Crystal record: Ba6SnS8 (Fm-3m)

This crystal was built from Ca6ZrS8 (Fm-3m; itself a constructed crystal) by replacing Zr by Sn, then replacing Ca by Ba.

How was it computed?
Our DFT code relaxed the cell in r2SCAN, with our DFT code's soft PAW datasets, plane waves to 500 eV, Gaussian smearing of 0.02 eV. That geometry also served for the hybrid HSE06 (VASP). A copy was also relaxed with PBEsol (our DFT code).

Computing times, on virtual CPUs of a shared AMD EPYC server
Method | k-points | One run
r2SCAN (our DFT code) | 4×4×4 | 60 s on 1 CPU
PBEsol (our DFT code) | 4×4×4 | 34 s on 1 CPU
SCAN (VASP) | 4×4×4 | not given
TM (VASP) | 4×4×4 | not given
RS-DDH (our DFT code) | 2×2×2 | 98 s on 1 CPU
HSE06 (VASP) | 2×2×2 | not given
One run is the wall time to compute the 15-atom cell from scratch, at fixed geometry with those k-points, plus any analysis of its bands, orbitals and charges, which differs between methods. One run of RS-DDH (our DFT code) leaves out the run for its permittivity. Semilocal runs correct the energies, forces and stresses of HSE06 (VASP) for a coarse k-mesh, and a single run's time leaves them out.

The formation energy's elemental references include the S8 molecule. The HSE06 k-mesh is coarse, which can put its gap about 0.05 eV off.

Where are the atoms?
data_Ba6SnS8
_symmetry_space_group_name_H-M 'Fm-3m'
_symmetry_Int_Tables_number 225
_cell_length_a 12.634
_cell_length_b 12.634
_cell_length_c 12.634
_cell_angle_alpha 90
_cell_angle_beta 90
_cell_angle_gamma 90
loop_
_atom_site_label
_atom_site_fract_x
_atom_site_fract_y
_atom_site_fract_z
S1 0.25 0.25 0.25
S2 0 0 0.2097
Ba1 0 0.25 0.25
Sn1 0 0 0

Ba has 6 S at 3.16 to 3.20 Å; Sn has 6 S at 2.65 Å.

What does the calculation predict?
Property | r2SCAN | HSE06 | PBEsol
Band gap (eV) | 1.27 | 1.91 | 0.94
Formation energy (eV/atom) | −2.029 | n/a | −1.787
Volume per atom (Å³) | 33.61 | n/a | 32.35
Mean static permittivity | 12.0 | n/a | n/a
Bulk modulus (GPa) | n/a | n/a | 43
Harmonic-mean electron mass (m_e) | 0.424 | 0.421 | 0.407

In r2SCAN the gap is indirect; the valence edge is mainly S p. The hybrid RS-DDH in our DFT code disagrees on the band gap, giving 2.46 eV.

What is known of its stability?
At 0 K, r2SCAN finds no imaginary vibration at the zone centre.